Relaxed structures: ZnAlPS

Films of ZnAlPS with (11-20) faces were cut to different thicknesses. Each has the bulk's composition, and bare surfaces. Indices refer to the conventional cell of the ordered crystal (R3m). The in-plane lattice was held at the bulk's, and all atoms relaxed.

ZnAlPS (R3m), relaxed in HSE06 (our DFT code):
{"group": "R3m", "cell": {"a": 3.856, "c": 18.834}, "sites": [["Al", "3a", 0, 0, 0.5025], ["P", "3a", 0, 0, 0.8756], ["S", "3a", 0, 0, 0.38], ["Zn", "3a", 0, 0, 0.0005]]}

ZnAlPS (R3m), relaxed in r2SCAN+D3(BJ)-ATM (our DFT code):
{"group": "R3m", "cell": {"a": 3.833, "c": 18.702}, "sites": [["Al", "3a", 0, 0, 0.4974], ["P", "3a", 0, 0, 0.1239], ["S", "3a", 0, 0, 0.6205], ["Zn", "3a", 0, 0, 0.9996]]}

The (11-20) surface of ZnAlPS (R3m), 5.7 Å film, relaxed in HSE06 (our DFT code):
12
Lattice="6.6648 0.0056 0 -2.2358 6.2928 0 0 0 16.8331" pbc="T T F"
P 3.28 2.392 6.29
S -0.936 5.484 6.423
Zn 5.359 3.224 6.833
Al 3.242 0.187 6.862
S 0.186 2.311 8.417
Al 2.41 3.004 8.417
P 2.385 5.403 8.417
Zn -2.065 6.233 8.417
Al 3.242 0.187 9.971
Zn 5.359 3.224 10
S -0.936 5.484 10.41
P 3.28 2.392 10.543

The (11-20) surface of ZnAlPS (R3m), 5.7 Å film, relaxed in PBEsol (VASP):
12
Lattice="6.6128 0.0003 0 -2.2233 6.2576 0 0 0 16.8331" pbc="T T F"
P 3.248 2.394 6.272
S -0.949 5.444 6.43
Al 3.223 0.19 6.878
Zn 5.294 3.205 6.884
S 0.179 2.282 8.417
Al 2.404 2.974 8.417
P 2.393 5.368 8.417
Zn -2.026 6.186 8.417
Zn 5.294 3.205 9.949
Al 3.223 0.19 9.955
S -0.949 5.444 10.403
P 3.248 2.394 10.561

The (11-20) surface of ZnAlPS (R3m), 5.7 Å film, relaxed in r2SCAN (our DFT code):
12
Lattice="6.6375 0.0015 0 -2.2304 6.2777 0 0 0 16.8331" pbc="T T F"
P 3.273 2.39 6.289
S -0.943 5.463 6.432
Al 3.233 0.185 6.858
Zn 5.327 3.215 6.858
S 0.181 2.297 8.417
Al 2.401 2.998 8.417
P 2.379 5.393 8.417
Zn -2.061 6.211 8.417
Al 3.233 0.185 9.975
Zn 5.327 3.215 9.975
S -0.943 5.463 10.401
P 3.273 2.39 10.544

The (11-20) surface of ZnAlPS (R3m), 5.7 Å film, relaxed in r2SCAN+D3(BJ)-ATM (our DFT code):
12
Lattice="6.615 0.0019 0 -2.2225 6.2554 0 0 0 16.8331" pbc="T T F"
P 3.259 2.386 6.287
S -0.942 5.445 6.43
Al 3.223 0.185 6.858
Zn 5.311 3.201 6.86
S 0.181 2.287 8.417
Al 2.396 2.986 8.417
P 2.372 5.374 8.417
Zn -2.05 6.186 8.417
Al 3.223 0.185 9.975
Zn 5.311 3.201 9.974
S -0.942 5.445 10.403
P 3.259 2.386 10.546

The (11-20) surface of ZnAlPS (R3m), 9.6 Å film, relaxed in HSE06 (our DFT code):
20
Lattice="6.6648 0.0056 0 -2.2358 6.2928 0 0 0 20.6662" pbc="T T F"
P 3.26 2.409 6.265
S -0.981 5.51 6.424
Al 3.171 0.233 6.927
Zn 5.304 3.263 6.891
Al 2.339 3.078 8.314
S 0.147 2.341 8.42
P 2.333 5.443 8.408
Zn -2.129 6.26 8.355
P 3.368 2.33 10.333
Zn -1.061 3.095 10.333
S -0.951 5.497 10.333
Al 1.234 6.262 10.333
S 0.147 2.341 12.246
P 2.333 5.443 12.258
Zn -2.129 6.26 12.312
Al 2.339 3.078 12.353
Al 3.171 0.233 13.739
Zn 5.304 3.263 13.776
S -0.981 5.51 14.242
P 3.26 2.409 14.402

The (11-20) surface of ZnAlPS (R3m), 9.6 Å film, relaxed in PBEsol (VASP):
20
Lattice="6.6128 0.0003 0 -2.2233 6.2576 0 0 0 20.6662" pbc="T T F"
P 3.23 2.409 6.249
S -0.996 5.471 6.453
Al 3.146 0.241 6.957
Zn 5.234 3.246 6.957
Al 2.324 3.052 8.314
S 0.132 2.316 8.44
P 2.337 5.41 8.415
Zn -2.099 6.221 8.377
P 3.349 2.317 10.333
Zn -1.054 3.077 10.333
S -0.954 5.455 10.333
Al 1.233 6.219 10.333
S 0.132 2.316 12.226
P 2.337 5.41 12.251
Zn -2.099 6.221 12.289
Al 2.324 3.052 12.353
Al 3.146 0.241 13.709
Zn 5.234 3.246 13.71
S -0.996 5.471 14.213
P 3.23 2.409 14.417

The (11-20) surface of ZnAlPS (R3m), 9.6 Å film, relaxed in r2SCAN (our DFT code):
20
Lattice="6.6375 0.0015 0 -2.2304 6.2777 0 0 0 20.6662" pbc="T T F"
P 3.254 2.407 6.265
S -0.989 5.489 6.444
Al 3.161 0.232 6.923
Zn 5.272 3.252 6.921
Al 2.33 3.071 8.314
S 0.14 2.329 8.43
P 2.327 5.433 8.408
Zn -2.124 6.241 8.368
P 3.358 2.327 10.333
Zn -1.062 3.086 10.333
S -0.956 5.478 10.333
Al 1.23 6.246 10.333
S 0.14 2.329 12.236
P 2.327 5.433 12.258
Zn -2.124 6.241 12.299
Al 2.33 3.071 12.353
Al 3.161 0.232 13.743
Zn 5.272 3.252 13.745
S -0.989 5.489 14.222
P 3.254 2.407 14.401

The (11-20) surface of ZnAlPS (R3m), 9.6 Å film, relaxed in r2SCAN+D3(BJ)-ATM (our DFT code):
20
Lattice="6.615 0.0019 0 -2.2225 6.2554 0 0 0 20.6662" pbc="T T F"
P 3.24 2.403 6.267
S -0.989 5.47 6.448
Al 3.152 0.232 6.928
Zn 5.255 3.239 6.931
Al 2.324 3.06 8.318
S 0.139 2.32 8.437
P 2.321 5.414 8.414
Zn -2.114 6.218 8.375
P 3.347 2.32 10.333
Zn -1.058 3.075 10.333
S -0.952 5.457 10.333
Al 1.227 6.224 10.333
S 0.139 2.32 12.229
Al 2.324 3.06 12.348
P 2.321 5.414 12.253
Zn -2.114 6.218 12.291
Al 3.152 0.232 13.738
Zn 5.255 3.239 13.736
S -0.989 5.47 14.218
P 3.24 2.403 14.399

The (11-20) surface of ZnAlPS (R3m), 13.4 Å film, relaxed in HSE06 (our DFT code):
28
Lattice="6.6648 0.0056 0 -2.2358 6.2928 0 0 0 24.4994" pbc="T T F"
P 3.245 2.422 6.245
S -1.002 5.523 6.416
Al 3.149 0.249 6.919
Zn 5.285 3.275 6.888
Al 2.317 3.098 8.286
Zn -2.16 6.277 8.336
S 0.129 2.357 8.42
P 2.304 5.461 8.407
P 3.364 2.339 10.292
S -0.975 5.507 10.314
Al 1.203 6.277 10.341
Zn -1.075 3.112 10.35
S 0.13 2.353 12.25
Al 2.308 3.118 12.25
P 2.293 5.471 12.25
Zn -2.154 6.255 12.25
Zn -1.075 3.112 14.149
P 3.364 2.339 14.208
S -0.975 5.507 14.185
Al 1.203 6.277 14.159
S 0.129 2.357 16.079
P 2.304 5.461 16.092
Al 2.317 3.098 16.213
Zn -2.16 6.277 16.164
Al 3.149 0.249 17.581
Zn 5.285 3.275 17.612
S -1.002 5.523 18.084
P 3.245 2.422 18.255

The (11-20) surface of ZnAlPS (R3m), 13.4 Å film, relaxed in PBEsol (VASP):
28
Lattice="6.6128 0.0003 0 -2.2233 6.2576 0 0 0 24.4994" pbc="T T F"
P 3.216 2.424 6.235
S -1.019 5.485 6.461
Al 3.124 0.26 6.958
Zn 5.215 3.257 6.965
Al 2.301 3.075 8.29
P 2.306 5.429 8.425
Zn -2.129 6.238 8.376
S 0.114 2.333 8.455
P 3.345 2.326 10.293
S -0.981 5.465 10.333
Al 1.198 6.236 10.348
Zn -1.068 3.093 10.364
S 0.11 2.329 12.25
Al 2.289 3.094 12.25
P 2.291 5.439 12.25
Zn -2.134 6.219 12.25
Zn -1.068 3.093 14.135
P 3.345 2.326 14.207
S -0.981 5.465 14.166
Al 1.198 6.236 14.152
S 0.114 2.333 16.045
P 2.306 5.429 16.074
Zn -2.129 6.238 16.123
Al 2.301 3.075 16.209
Al 3.124 0.26 17.541
Zn 5.215 3.257 17.534
S -1.019 5.485 18.039
P 3.216 2.424 18.264

The (11-20) surface of ZnAlPS (R3m), 13.4 Å film, relaxed in r2SCAN (our DFT code):
28
Lattice="6.6375 0.0015 0 -2.2304 6.2777 0 0 0 24.4994" pbc="T T F"
P 3.239 2.42 6.248
S -1.012 5.503 6.443
Al 3.139 0.247 6.919
Zn 5.254 3.263 6.924
Al 2.308 3.091 8.289
S 0.122 2.345 8.437
P 2.298 5.45 8.41
Zn -2.155 6.259 8.358
P 3.355 2.335 10.294
S -0.98 5.489 10.325
Al 1.198 6.261 10.343
Zn -1.076 3.103 10.358
S 0.121 2.343 12.25
Al 2.299 3.11 12.25
P 2.289 5.459 12.25
Zn -2.152 6.24 12.25
Zn -1.076 3.103 14.142
P 3.355 2.335 14.206
S -0.98 5.489 14.174
Al 1.198 6.261 14.156
S 0.122 2.345 16.063
P 2.298 5.45 16.089
Zn -2.155 6.259 16.141
Al 2.308 3.091 16.21
Al 3.139 0.247 17.581
Zn 5.254 3.263 17.576
S -1.012 5.503 18.056
P 3.239 2.42 18.251

The (11-20) surface of ZnAlPS (R3m), 13.4 Å film, relaxed in r2SCAN+D3(BJ)-ATM (our DFT code):
28
Lattice="6.615 0.0019 0 -2.2225 6.2554 0 0 0 24.4994" pbc="T T F"
P 3.225 2.415 6.256
S -1.012 5.483 6.455
Al 3.129 0.247 6.93
Zn 5.236 3.25 6.94
Al 2.302 3.08 8.298
P 2.292 5.431 8.422
Zn -2.144 6.235 8.373
S 0.121 2.336 8.452
P 3.345 2.327 10.299
S -0.976 5.468 10.332
Al 1.195 6.239 10.349
Zn -1.071 3.093 10.365
S 0.12 2.334 12.25
Al 2.292 3.099 12.25
P 2.283 5.44 12.25
Zn -2.143 6.218 12.25
Zn -1.071 3.093 14.134
P 3.345 2.327 14.2
S -0.976 5.468 14.167
Al 1.195 6.239 14.15
S 0.121 2.336 16.048
P 2.292 5.431 16.077
Zn -2.144 6.235 16.127
Al 2.302 3.08 16.201
Al 3.129 0.247 17.569
Zn 5.236 3.25 17.559
S -1.012 5.483 18.045
P 3.225 2.415 18.243

The (11-20) surface of ZnAlPS (R3m), 17.2 Å film, relaxed in HSE06 (our DFT code):
36
Lattice="6.6648 0.0056 0 -2.2358 6.2928 0 0 0 28.3325" pbc="T T F"
P 3.234 2.43 6.23
S -1.014 5.531 6.406
Al 3.137 0.258 6.909
Zn 5.274 3.282 6.879
Al 2.306 3.107 8.27
Zn -2.172 6.286 8.325
S 0.118 2.365 8.412
P 2.291 5.469 8.398
P 3.355 2.347 10.273
Zn -1.083 3.12 10.346
S -0.988 5.515 10.305
Al 1.191 6.284 10.333
S 0.121 2.362 12.248
Al 2.297 3.131 12.224
P 2.273 5.482 12.248
Zn -2.175 6.265 12.232
P 3.372 2.34 14.166
Zn -1.076 3.122 14.166
S -0.988 5.509 14.166
Al 1.183 6.284 14.166
S 0.121 2.362 16.085
Al 2.297 3.131 16.108
P 2.273 5.482 16.085
Zn -2.175 6.265 16.1
Zn -1.083 3.12 17.986
S -0.988 5.515 18.028
Al 1.191 6.284 17.999
P 3.355 2.347 18.059
S 0.118 2.365 19.92
P 2.291 5.469 19.934
Zn -2.172 6.286 20.007
Al 2.306 3.107 20.062
Al 3.137 0.258 21.424
Zn 5.274 3.282 21.454
S -1.014 5.531 21.926
P 3.234 2.43 22.102

The (11-20) surface of ZnAlPS (R3m), 17.2 Å film, relaxed in PBEsol (VASP):
36
Lattice="6.6128 0.0003 0 -2.2233 6.2576 0 0 0 28.3325" pbc="T T F"
P 3.206 2.432 6.229
S -1.033 5.493 6.465
Al 3.11 0.27 6.958
Zn 5.203 3.264 6.969
Al 2.289 3.086 8.282
P 2.291 5.439 8.426
Zn -2.144 6.247 8.38
S 0.103 2.342 8.459
P 3.337 2.335 10.281
S -0.996 5.473 10.338
Zn -1.076 3.101 10.373
Al 1.183 6.245 10.35
Al 2.279 3.108 12.229
Zn -2.156 6.229 12.249
S 0.102 2.339 12.262
P 2.269 5.451 12.258
P 3.356 2.327 14.166
Zn -1.067 3.102 14.166
S -0.997 5.468 14.166
Al 1.173 6.244 14.166
S 0.102 2.339 16.071
Al 2.279 3.108 16.103
P 2.269 5.451 16.075
Zn -2.156 6.229 16.084
Zn -1.076 3.101 17.959
S -0.996 5.473 17.994
Al 1.183 6.245 17.982
P 3.337 2.335 18.052
S 0.103 2.342 19.874
P 2.291 5.439 19.906
Zn -2.144 6.247 19.953
Al 2.289 3.086 20.05
Al 3.11 0.27 21.374
Zn 5.203 3.264 21.363
S -1.033 5.493 21.867
P 3.206 2.432 22.104

The (11-20) surface of ZnAlPS (R3m), 17.2 Å film, relaxed in r2SCAN (our DFT code):
36
Lattice="6.6375 0.0015 0 -2.2304 6.2777 0 0 0 28.3325" pbc="T T F"
P 3.229 2.428 6.238
S -1.024 5.51 6.44
Al 3.127 0.256 6.913
Zn 5.242 3.27 6.921
Al 2.297 3.1 8.277
S 0.111 2.354 8.434
P 2.285 5.459 8.406
Zn -2.168 6.267 8.354
P 3.347 2.343 10.279
S -0.993 5.497 10.323
Al 1.185 6.269 10.339
Zn -1.084 3.111 10.36
Al 2.288 3.123 12.228
Zn -2.172 6.25 12.241
S 0.112 2.353 12.254
P 2.269 5.47 12.251
P 3.364 2.335 14.166
Zn -1.077 3.113 14.166
S -0.994 5.492 14.166
Al 1.178 6.268 14.166
S 0.112 2.353 16.078
Al 2.288 3.123 16.105
P 2.269 5.47 16.082
Zn -2.172 6.25 16.092
Zn -1.084 3.111 17.973
S -0.993 5.497 18.01
Al 1.185 6.269 17.993
P 3.347 2.343 18.053
S 0.111 2.354 19.898
P 2.285 5.459 19.927
Zn -2.168 6.267 19.978
Al 2.297 3.1 20.055
Al 3.127 0.256 21.42
Zn 5.242 3.27 21.412
S -1.024 5.51 21.892
P 3.229 2.428 22.094

The (11-20) surface of ZnAlPS (R3m), 17.2 Å film, relaxed in r2SCAN+D3(BJ)-ATM (our DFT code):
36
Lattice="6.615 0.0019 0 -2.2225 6.2554 0 0 0 28.3325" pbc="T T F"
P 3.215 2.423 6.252
S -1.024 5.491 6.459
Al 3.117 0.256 6.931
Zn 5.225 3.256 6.944
Al 2.29 3.089 8.293
P 2.278 5.44 8.424
Zn -2.157 6.243 8.376
S 0.11 2.344 8.456
P 3.336 2.335 10.29
S -0.99 5.476 10.337
Zn -1.08 3.1 10.374
Al 1.182 6.247 10.352
Al 2.281 3.112 12.233
Zn -2.163 6.228 12.248
S 0.111 2.344 12.262
P 2.263 5.451 12.257
P 3.353 2.328 14.166
Zn -1.072 3.103 14.166
S -0.991 5.473 14.166
Al 1.174 6.246 14.166
S 0.111 2.344 16.071
Al 2.281 3.112 16.099
P 2.263 5.451 16.075
Zn -2.163 6.228 16.085
P 3.336 2.335 18.042
Zn -1.08 3.1 17.958
S -0.99 5.476 17.996
Al 1.182 6.247 17.981
S 0.11 2.344 19.876
P 2.278 5.44 19.909
Al 2.29 3.089 20.04
Zn -2.157 6.243 19.957
Al 3.117 0.256 21.401
Zn 5.225 3.256 21.389
S -1.024 5.491 21.874
P 3.215 2.423 22.08
